Relaxed structures from a DFT study of Sc on Ti's site at the coherent twin boundary through the cations on (111) in TiN (Fm-3m)

They can include metastable forms and reference structures, such as a clean host or a free molecule. Learned potentials proposed many of the starting structures, and made any amorphous part.

A guest at one site (N126ScTi125), relaxed in r2SCAN:
252
Lattice="8.9782 0 0 -4.4891 7.7754 0 0 0 34.3876" pbc="T T T"
Ti 1.496 0.864 1.149
Ti 4.489 0.864 1.146
Ti 7.482 0.864 1.146
Ti 0 3.456 1.146
Ti 2.993 3.456 1.146
Ti 5.985 3.456 1.147
Ti -1.496 6.048 1.146
Ti 1.496 6.048 1.148
Ti 4.489 6.048 1.146
N 0 1.728 2.363
N 2.993 1.728 2.363
N 5.985 1.729 2.362
N -1.497 4.319 2.362
N 1.496 4.319 2.363
N 4.49 4.319 2.362
N -2.993 6.911 2.363
N -0.001 6.912 2.363
N 2.994 6.912 2.363
Ti 0 0 3.577
Ti 2.993 0 3.577
Ti 5.985 0.001 3.573
Ti -1.496 2.591 3.577
Ti 1.496 2.592 3.577
Ti 4.489 2.591 3.577
Ti -2.993 5.184 3.577
Ti -0.001 5.183 3.573
Ti 2.994 5.183 3.573
N 1.496 0.864 4.809
N 4.491 0.864 4.813
N 7.48 0.864 4.813
N -0.001 3.457 4.813
N 2.993 3.457 4.813
N 5.985 3.456 4.814
N -1.495 6.046 4.813
N 1.496 6.048 4.8
N 4.488 6.046 4.813
Ti -0.003 1.729 6.034
Ti 2.995 1.729 6.034
Ti 5.985 1.731 6.037
Ti -1.5 4.318 6.037
Ti 1.496 4.322 6.034
Ti 4.492 4.318 6.037
Ti -2.993 6.909 6.034
Ti 0.002 6.91 6.034
Ti 2.991 6.91 6.034
N 1.496 2.628 7.204
N 4.491 2.593 7.227
N 7.48 2.593 7.227
N 0.003 5.185 7.225
N 2.99 5.185 7.225
N 5.985 5.182 7.227
N -1.465 7.757 7.204
N 1.496 7.772 7.225
N 4.457 7.757 7.204
Sc 1.496 0.864 8.524
Ti 4.514 0.857 8.524
Ti 7.457 0.857 8.524
Ti -0.006 3.481 8.524
Ti 2.999 3.481 8.524
Ti 5.985 3.456 8.524
Ti -1.477 6.029 8.524
Ti 1.496 6.048 8.524
Ti 4.47 6.029 8.524
N 1.496 2.628 9.844
N 4.491 2.593 9.821
N 7.48 2.593 9.821
N 0.003 5.185 9.824
N 2.99 5.185 9.824
N 5.985 5.182 9.821
N -1.465 7.757 9.844
N 1.496 7.772 9.824
N 4.457 7.757 9.844
Ti -0.003 1.729 11.015
Ti 2.995 1.729 11.015
Ti 5.985 1.731 11.011
Ti -1.5 4.318 11.011
Ti 1.496 4.322 11.015
Ti 4.492 4.318 11.011
Ti -2.993 6.909 11.015
Ti 0.002 6.91 11.015
Ti 2.991 6.91 11.015
N 1.496 0.864 12.239
N 4.491 0.864 12.235
N 7.48 0.864 12.235
N -0.001 3.457 12.235
N 2.993 3.457 12.235
N 5.985 3.456 12.235
N -1.495 6.046 12.235
N 1.496 6.048 12.248
N 4.488 6.046 12.235
Ti 0 0 13.471
Ti 2.993 0 13.471
Ti 5.985 0.001 13.475
Ti -1.496 2.591 13.472
Ti 1.496 2.592 13.471
Ti 4.489 2.591 13.472
Ti -2.993 5.184 13.472
Ti -0.001 5.183 13.475
Ti 2.994 5.183 13.475
N 0 1.728 14.686
N 2.993 1.728 14.686
N 5.985 1.729 14.687
N -1.497 4.319 14.687
N 1.496 4.319 14.686
N 4.49 4.319 14.687
N -2.993 6.911 14.686
N -0.001 6.912 14.686
N 2.994 6.912 14.686
Ti 1.496 0.864 15.899
Ti 4.489 0.864 15.902
Ti 7.482 0.864 15.902
Ti 0 3.456 15.902
Ti 2.993 3.456 15.902
Ti 5.985 3.456 15.902
Ti -1.496 6.048 15.902
Ti 1.496 6.048 15.901
Ti 4.489 6.048 15.902
N 0 0 17.126
N 2.992 0 17.126
N 5.985 0 17.127
N -1.496 2.592 17.126
N 1.496 2.591 17.126
N 4.489 2.592 17.126
N -2.993 5.184 17.126
N 0 5.183 17.127
N 2.993 5.183 17.127
Ti 0 1.728 18.351
Ti 2.993 1.728 18.351
Ti 5.985 1.728 18.351
Ti -1.497 4.319 18.351
Ti 1.496 4.32 18.351
Ti 4.49 4.319 18.351
Ti -2.993 6.911 18.351
Ti 0 6.911 18.351
Ti 2.992 6.911 18.351
N 1.496 0.864 19.565
N 4.489 0.864 19.566
N 7.482 0.864 19.566
N 0 3.456 19.566
N 2.993 3.456 19.566
N 5.985 3.456 19.566
N -1.496 6.048 19.566
N 1.496 6.048 19.566
N 4.489 6.048 19.566
Ti 0.001 0.001 20.779
Ti 2.992 0.001 20.779
Ti 5.985 0 20.779
Ti -1.497 2.592 20.779
Ti 1.496 2.591 20.779
Ti 4.489 2.592 20.779
Ti -2.993 5.183 20.779
Ti 0 5.184 20.779
Ti 2.992 5.184 20.779
N 0 1.728 22.017
N 2.993 1.728 22.017
N 5.985 1.728 22.017
N -1.496 4.32 22.017
N 1.496 4.32 22.017
N 4.489 4.32 22.017
N -2.993 6.912 22.017
N 0 6.911 22.017
N 2.992 6.911 22.017
Ti 1.496 0.864 23.237
Ti 4.489 0.864 23.236
Ti 7.482 0.864 23.236
Ti 0 3.456 23.236
Ti 2.993 3.456 23.236
Ti 5.985 3.456 23.237
Ti -1.497 6.048 23.236
Ti 1.496 6.048 23.238
Ti 4.489 6.048 23.236
N 0 0 24.424
N 2.993 0 24.424
N 5.985 0 24.424
N -1.497 2.592 24.424
N 1.496 2.592 24.424
N 4.489 2.592 24.424
N -2.993 5.183 24.424
N 0 5.184 24.424
N 2.993 5.184 24.424
Ti 0 1.728 25.718
Ti 2.993 1.728 25.718
Ti 5.985 1.728 25.718
Ti -1.496 4.32 25.718
Ti 1.496 4.319 25.718
Ti 4.489 4.32 25.718
Ti -2.993 6.911 25.718
Ti 0 6.912 25.718
Ti 2.993 6.912 25.718
N 0 0 27.012
N 2.993 0 27.012
N 5.985 0 27.012
N -1.497 2.592 27.012
N 1.496 2.592 27.012
N 4.489 2.592 27.012
N -2.993 5.183 27.012
N 0 5.184 27.012
N 2.993 5.184 27.012
Ti 1.496 0.864 28.199
Ti 4.489 0.864 28.2
Ti 7.482 0.864 28.2
Ti 0 3.456 28.2
Ti 2.993 3.456 28.2
Ti 5.985 3.456 28.199
Ti -1.497 6.048 28.2
Ti 1.496 6.048 28.198
Ti 4.489 6.048 28.2
N 0 1.728 29.419
N 2.993 1.728 29.419
N 5.985 1.728 29.419
N -1.496 4.32 29.419
N 1.496 4.32 29.419
N 4.489 4.32 29.419
N -2.993 6.912 29.419
N 0 6.911 29.419
N 2.992 6.911 29.419
Ti 0.001 0.001 30.657
Ti 2.992 0.001 30.657
Ti 5.985 0 30.657
Ti -1.497 2.592 30.657
Ti 1.496 2.591 30.657
Ti 4.489 2.592 30.657
Ti -2.993 5.183 30.657
Ti 0 5.184 30.657
Ti 2.992 5.184 30.657
N 1.496 0.864 31.871
N 4.489 0.864 31.87
N 7.482 0.864 31.87
N 0 3.456 31.87
N 2.993 3.456 31.87
N 5.985 3.456 31.87
N -1.496 6.048 31.87
N 1.496 6.048 31.87
N 4.489 6.048 31.87
Ti 0 1.728 33.085
Ti 2.993 1.728 33.085
Ti 5.985 1.728 33.085
Ti -1.497 4.319 33.085
Ti 1.496 4.32 33.085
Ti 4.49 4.319 33.085
Ti -2.993 6.911 33.085
Ti 0 6.911 33.085
Ti 2.992 6.911 33.085
N 0 0 34.31
N 2.992 0 34.31
N 5.985 0 34.309
N -1.496 2.592 34.31
N 1.496 2.591 34.31
N 4.489 2.592 34.31
N -2.993 5.184 34.31
N 0 5.183 34.309
N 2.993 5.183 34.309

A guest at one site (N126ScTi125), relaxed in r2SCAN:
252
Lattice="8.9782 0 0 -4.4891 7.7754 0 0 0 34.3876" pbc="T T T"
Ti 1.498 0.865 1.145
Ti 4.487 0.865 1.145
Ti 7.482 0.867 1.148
Ti 0.001 3.455 1.145
Ti 2.993 3.454 1.145
Ti 5.985 3.455 1.145
Ti -1.496 6.048 1.145
Ti 1.494 6.046 1.148
Ti 4.492 6.046 1.148
N 2.993 6.911 2.346
N -0.002 1.727 2.361
N 2.993 1.728 2.363
N 5.987 1.727 2.361
N -1.496 4.32 2.362
N 1.497 4.322 2.361
N 4.489 4.322 2.361
N -2.994 6.911 2.361
N 0.002 6.911 2.361
Ti -1.496 2.593 3.579
Ti 1.486 2.598 3.564
Ti 4.499 2.598 3.564
Ti -2.992 5.183 3.579
Ti -0.001 5.183 3.579
Ti 2.993 5.194 3.571
Ti -1.496 7.764 3.564
Ti 1.505 7.77 3.571
Ti 4.48 7.77 3.571
N 1.465 0.846 4.792
N 4.52 0.846 4.792
N 7.482 0.862 4.815
N -0.001 3.456 4.818
N 2.993 3.491 4.792
N 5.986 3.456 4.818
N -1.496 6.046 4.818
N 1.498 6.048 4.815
N 4.488 6.048 4.815
Ti -0.013 1.73 6.046
Ti 5.999 1.73 6.046
Ti -1.496 4.32 6.036
Ti 1.488 4.33 6.046
Ti 4.498 4.33 6.046
Ti -2.998 6.899 6.046
Ti 0.005 6.899 6.046
Ti 2.993 6.911 6.037
Sc 2.993 1.728 6.054
N -1.496 2.593 7.236
N -2.991 5.183 7.236
N -0.001 5.183 7.236
N 2.993 5.186 7.234
N 1.499 7.774 7.234
N 4.487 7.774 7.234
N 1.455 2.616 7.255
N 4.53 2.616 7.255
N -1.496 7.728 7.255
Ti 1.493 0.862 8.54
Ti 4.492 0.862 8.54
Ti 7.482 0.858 8.531
Ti -0.007 3.46 8.533
Ti 2.993 3.459 8.54
Ti 5.993 3.46 8.533
Ti -1.496 6.039 8.533
Ti 1.501 6.05 8.531
Ti 4.484 6.05 8.531
N 0 0 9.826
N 5.985 0 9.826
N 1.495 2.593 9.829
N 4.49 2.593 9.829
N 7.482 2.59 9.828
N 0.002 5.185 9.828
N 2.993 5.183 9.826
N 5.984 5.185 9.828
N -1.496 7.774 9.829
Ti -0.001 1.729 11.012
Ti 2.993 1.728 11.017
Ti 5.986 1.729 11.012
Ti -1.496 4.32 11.022
Ti 1.495 4.32 11.012
Ti 4.49 4.32 11.012
Ti -2.992 6.91 11.012
Ti 0 6.91 11.012
Ti 2.993 6.911 11.017
N 1.496 0.864 12.234
N 4.49 0.864 12.234
N 7.482 0.865 12.234
N 0.001 3.455 12.234
N 2.993 3.457 12.234
N 5.985 3.455 12.234
N -1.496 6.048 12.234
N 1.496 6.047 12.234
N 4.49 6.047 12.234
Ti 0 0 13.473
Ti 5.985 0 13.473
Ti -1.496 2.591 13.473
Ti 1.495 2.593 13.472
Ti 4.49 2.593 13.472
Ti -2.994 5.184 13.473
Ti 0.001 5.184 13.473
Ti 2.993 5.183 13.473
Ti -1.496 7.774 13.472
N 0 1.728 14.686
N 2.993 1.728 14.684
N 5.985 1.728 14.686
N -1.496 4.32 14.685
N 1.496 4.32 14.686
N 4.489 4.32 14.686
N -2.993 6.912 14.686
N 0 6.912 14.686
N 2.993 6.911 14.685
Ti 1.497 0.864 15.901
Ti 4.489 0.864 15.901
Ti 7.482 0.864 15.9
Ti 0 3.456 15.901
Ti 2.993 3.456 15.901
Ti 5.986 3.456 15.901
Ti -1.496 6.047 15.901
Ti 1.496 6.048 15.9
Ti 4.489 6.048 15.9
N 0 0 17.125
N 2.993 0 17.125
N 5.986 0 17.125
N -1.496 2.592 17.125
N 1.496 2.592 17.125
N 4.489 2.592 17.125
N -2.993 5.183 17.125
N 0 5.183 17.125
N 2.993 5.184 17.125
Ti 0 1.728 18.349
Ti 2.993 1.728 18.349
Ti 5.985 1.728 18.349
Ti -1.496 4.32 18.35
Ti 1.497 4.32 18.349
Ti 4.489 4.32 18.349
Ti -2.993 6.912 18.349
Ti 0 6.912 18.349
Ti 2.993 6.911 18.349
N 1.496 0.864 19.565
N 4.489 0.864 19.565
N 7.482 0.864 19.565
N 0 3.456 19.565
N 2.993 3.456 19.565
N 5.986 3.456 19.565
N -1.496 6.047 19.565
N 1.496 6.048 19.565
N 4.489 6.048 19.565
Ti 0 0 20.778
Ti 2.993 0 20.778
Ti 5.986 0 20.778
Ti -1.496 2.592 20.778
Ti 1.496 2.592 20.778
Ti 4.489 2.592 20.778
Ti -2.993 5.184 20.778
Ti 0 5.184 20.778
Ti 2.993 5.184 20.778
N 0 1.728 22.016
N 2.993 1.728 22.016
N 5.985 1.728 22.016
N -1.496 4.32 22.016
N 1.496 4.32 22.016
N 4.489 4.32 22.016
N -2.993 6.912 22.016
N 0 6.912 22.016
N 2.993 6.911 22.016
Ti 1.496 0.864 23.235
Ti 4.489 0.864 23.235
Ti 7.482 0.864 23.235
Ti 0 3.456 23.235
Ti 2.993 3.456 23.235
Ti 5.986 3.456 23.235
Ti -1.496 6.047 23.235
Ti 1.496 6.048 23.235
Ti 4.489 6.048 23.235
N 0 0 24.423
N 2.993 0 24.423
N 5.986 0 24.423
N -1.496 2.592 24.423
N 1.496 2.592 24.423
N 4.489 2.592 24.423
N -2.993 5.184 24.423
N 0 5.184 24.423
N 2.993 5.184 24.423
Ti 0 1.728 25.717
Ti 2.993 1.728 25.717
Ti 5.985 1.728 25.717
Ti -1.496 4.32 25.717
Ti 1.496 4.32 25.717
Ti 4.489 4.32 25.717
Ti -2.993 6.912 25.717
Ti 0 6.912 25.717
Ti 2.993 6.911 25.717
N 0 0 27.01
N 2.993 0 27.01
N 5.986 0 27.01
N -1.496 2.592 27.01
N 1.496 2.592 27.01
N 4.489 2.592 27.01
N -2.993 5.184 27.01
N 0 5.184 27.01
N 2.993 5.184 27.01
Ti 1.496 0.864 28.197
Ti 4.489 0.864 28.197
Ti 7.482 0.864 28.198
Ti 0 3.456 28.197
Ti 2.993 3.456 28.197
Ti 5.986 3.456 28.197
Ti -1.496 6.047 28.197
Ti 1.496 6.047 28.198
Ti 4.489 6.047 28.198
N 0.001 1.728 29.417
N 2.993 1.728 29.417
N 5.985 1.728 29.417
N -1.496 4.32 29.417
N 1.497 4.319 29.417
N 4.489 4.319 29.417
N -2.992 6.912 29.417
N 0 6.912 29.417
N 2.993 6.911 29.417
Ti 2.993 -0.001 30.655
Ti 5.987 -0.001 30.655
Ti 8.977 -0.001 30.655
Ti -1.496 2.591 30.656
Ti 1.496 2.592 30.655
Ti 4.49 2.592 30.655
Ti -2.994 5.184 30.656
Ti 0.001 5.184 30.656
Ti 2.993 5.185 30.655
N 1.497 0.864 31.868
N 4.489 0.864 31.868
N 7.482 0.864 31.869
N 0 3.456 31.868
N 2.993 3.455 31.868
N 5.986 3.456 31.868
N -1.496 6.047 31.868
N 1.496 6.047 31.869
N 4.49 6.047 31.869
Ti 0 1.728 33.083
Ti 2.993 1.728 33.088
Ti 5.985 1.728 33.083
Ti -1.496 4.32 33.083
Ti 1.496 4.319 33.083
Ti 4.489 4.319 33.083
Ti -2.992 6.912 33.083
Ti 0 6.912 33.083
Ti 2.993 6.911 33.079
N 0 0 34.308
N 5.986 0 34.308
N -1.496 2.592 34.307
N 1.495 2.592 34.308
N 4.49 2.592 34.308
N -2.992 5.183 34.307
N 0 5.183 34.307
N 2.993 5.184 34.308
N -1.496 7.774 34.308

A guest at one site (N126ScTi125), relaxed in r2SCAN:
252
Lattice="8.9782 0 0 -4.4891 7.7754 0 0 0 34.3876" pbc="T T T"
Ti 1.504 0.868 1.13
Ti 4.489 0.869 1.146
Ti 7.474 0.868 1.13
Ti 0 3.465 1.145
Ti 2.998 3.453 1.146
Ti 5.981 3.453 1.146
Ti -1.489 6.043 1.145
Ti 1.489 6.043 1.145
Ti 4.489 6.039 1.13
N 0 1.759 2.343
N -2.966 6.896 2.343
N 2.966 6.896 2.343
N 2.994 1.728 2.365
N 5.985 1.728 2.365
N -1.493 4.322 2.358
N 1.493 4.322 2.358
N 4.489 4.319 2.365
N 0 6.908 2.358
Sc 0 0 3.591
Ti -1.506 2.613 3.58
Ti 1.506 2.613 3.58
Ti 4.489 2.592 3.582
Ti -2.979 5.164 3.58
Ti 0 5.184 3.587
Ti 2.979 5.164 3.58
Ti -1.473 7.773 3.58
Ti 1.473 7.773 3.58
N 1.524 0.88 4.85
N 4.489 0.868 4.828
N 7.454 0.88 4.85
N 0 3.455 4.825
N 2.996 3.454 4.828
N 5.982 3.454 4.828
N -1.497 6.048 4.825
N 1.497 6.048 4.825
N 4.489 6.015 4.85
Ti -1.493 4.321 6.042
Ti 1.493 4.321 6.042
Ti 0 6.908 6.042
Ti 0 1.74 6.069
Ti 3.001 1.732 6.05
Ti 5.978 1.732 6.05
Ti 4.489 4.311 6.05
Ti -2.982 6.906 6.069
Ti 2.982 6.906 6.069
N 0 0 7.239
N 2.996 0.001 7.238
N 5.982 0.001 7.238
N 1.499 2.594 7.238
N 7.479 2.594 7.238
N 0 5.184 7.237
N 2.992 5.18 7.238
N 5.986 5.18 7.238
N 4.489 2.592 7.253
Ti 1.496 0.864 8.533
Ti 4.489 0.863 8.532
Ti 7.482 0.864 8.533
Ti 0 3.457 8.532
Ti 2.992 3.456 8.532
Ti 5.986 3.456 8.532
Ti -1.496 6.047 8.532
Ti 1.496 6.047 8.532
Ti 4.489 6.048 8.533
N 0 0 9.827
N 2.992 -0.001 9.826
N 5.986 -0.001 9.826
N -1.495 2.591 9.826
N 1.495 2.591 9.826
N 4.489 2.592 9.83
N -2.993 5.185 9.826
N 0 5.184 9.825
N 2.993 5.185 9.826
Ti 0 1.729 11.016
Ti 2.993 1.728 11.015
Ti 5.986 1.728 11.015
Ti -1.496 4.32 11.015
Ti 1.496 4.32 11.015
Ti 4.489 4.32 11.015
Ti -2.992 6.911 11.016
Ti 0 6.912 11.015
Ti 2.992 6.911 11.016
N 1.496 0.864 12.234
N 4.489 0.864 12.234
N 7.482 0.864 12.234
N 0 3.456 12.234
N 2.993 3.456 12.234
N 5.986 3.456 12.234
N -1.496 6.048 12.234
N 1.496 6.048 12.234
N 4.489 6.047 12.234
Ti 0 0 13.471
Ti 2.993 0 13.471
Ti 5.986 0 13.471
Ti -1.496 2.592 13.471
Ti 1.496 2.592 13.471
Ti 4.489 2.592 13.47
Ti -2.993 5.184 13.471
Ti 0 5.184 13.47
Ti 2.993 5.184 13.471
N 0 1.728 14.685
N 2.993 1.728 14.685
N 5.985 1.728 14.685
N -1.496 4.32 14.685
N 1.496 4.32 14.685
N 4.489 4.32 14.685
N -2.993 6.911 14.685
N 0 6.911 14.685
N 2.993 6.911 14.685
Ti 1.496 0.864 15.9
Ti 4.489 0.864 15.899
Ti 7.482 0.864 15.9
Ti 0 3.456 15.9
Ti 2.993 3.456 15.899
Ti 5.985 3.456 15.899
Ti -1.496 6.047 15.9
Ti 1.496 6.047 15.9
Ti 4.489 6.047 15.9
N 0 0 17.124
N 2.993 0 17.124
N 5.985 0 17.124
N -1.496 2.592 17.124
N 1.496 2.592 17.124
N 4.489 2.592 17.124
N -2.993 5.184 17.124
N 0 5.184 17.124
N 2.993 5.184 17.124
Ti 0 1.728 18.348
Ti 2.993 1.728 18.348
Ti 5.985 1.728 18.348
Ti -1.496 4.32 18.348
Ti 1.496 4.32 18.348
Ti 4.489 4.32 18.348
Ti -2.993 6.911 18.348
Ti 0 6.911 18.348
Ti 2.993 6.911 18.348
N 1.496 0.864 19.563
N 4.489 0.864 19.563
N 7.482 0.864 19.563
N 0 3.456 19.563
N 2.993 3.456 19.563
N 5.986 3.456 19.563
N -1.496 6.048 19.563
N 1.496 6.048 19.563
N 4.489 6.048 19.563
Ti 0 0 20.777
Ti 2.993 0 20.777
Ti 5.985 0 20.777
Ti -1.497 2.592 20.777
Ti 1.497 2.592 20.777
Ti 4.489 2.592 20.777
Ti -2.993 5.183 20.777
Ti 0 5.184 20.777
Ti 2.993 5.183 20.777
N 0 1.728 22.014
N 2.993 1.728 22.014
N 5.985 1.728 22.014
N -1.496 4.32 22.014
N 1.496 4.32 22.014
N 4.489 4.32 22.014
N -2.993 6.911 22.014
N 0 6.911 22.014
N 2.993 6.911 22.014
Ti 1.496 0.864 23.234
Ti 4.489 0.864 23.233
Ti 7.482 0.864 23.234
Ti 0 3.456 23.233
Ti 2.993 3.456 23.233
Ti 5.986 3.456 23.233
Ti -1.496 6.047 23.233
Ti 1.496 6.047 23.233
Ti 4.489 6.047 23.234
N 0 0 24.421
N 2.993 0 24.421
N 5.985 0 24.421
N -1.496 2.592 24.421
N 1.496 2.592 24.421
N 4.489 2.592 24.421
N -2.993 5.183 24.421
N 0 5.184 24.421
N 2.993 5.183 24.421
Ti 0 1.727 25.714
Ti 2.993 1.728 25.714
Ti 5.986 1.728 25.714
Ti -1.496 4.32 25.715
Ti 1.496 4.32 25.715
Ti 4.489 4.32 25.714
Ti -2.993 6.912 25.714
Ti 0 6.911 25.715
Ti 2.993 6.912 25.714
N 0 0 27.008
N 2.992 0 27.008
N 5.986 0 27.008
N -1.496 2.592 27.008
N 1.496 2.592 27.008
N 4.489 2.592 27.008
N -2.993 5.184 27.008
N 0 5.184 27.008
N 2.993 5.184 27.008
Ti 1.497 0.864 28.196
Ti 4.489 0.863 28.195
Ti 7.481 0.864 28.196
Ti 0 3.457 28.197
Ti 2.992 3.456 28.195
Ti 5.986 3.456 28.195
Ti -1.495 6.047 28.197
Ti 1.495 6.047 28.197
Ti 4.489 6.047 28.196
N 0 1.727 29.415
N 2.993 1.728 29.415
N 5.985 1.728 29.415
N -1.498 4.319 29.415
N 1.498 4.319 29.415
N 4.489 4.319 29.415
N -2.994 6.912 29.415
N 0 6.913 29.415
N 2.994 6.912 29.415
Ti 0 0 30.656
Ti -1.494 2.593 30.652
Ti 1.494 2.593 30.652
Ti 4.489 2.592 30.654
Ti -2.991 5.185 30.652
Ti 0 5.184 30.651
Ti 2.991 5.185 30.652
Ti -1.496 7.773 30.652
Ti 1.496 7.773 30.652
N 1.498 0.865 31.865
N 4.489 0.866 31.864
N 7.48 0.865 31.865
N 0 3.455 31.867
N 2.994 3.455 31.864
N 5.984 3.455 31.864
N -1.497 6.048 31.867
N 1.497 6.048 31.867
N 4.489 6.046 31.865
Ti 0 1.726 33.082
Ti 2.991 1.727 33.083
Ti 5.987 1.727 33.083
Ti -1.499 4.318 33.078
Ti 1.499 4.318 33.078
Ti 4.489 4.321 33.083
Ti -2.994 6.912 33.082
Ti 0 6.915 33.078
Ti 2.994 6.912 33.082
N 0 0 34.305
N -1.496 2.596 34.307
N 1.496 2.596 34.307
N 4.489 2.592 34.304
N -2.989 5.182 34.307
N 0 5.184 34.29
N 2.989 5.182 34.307
N -1.493 7.773 34.307
N 1.493 7.773 34.307
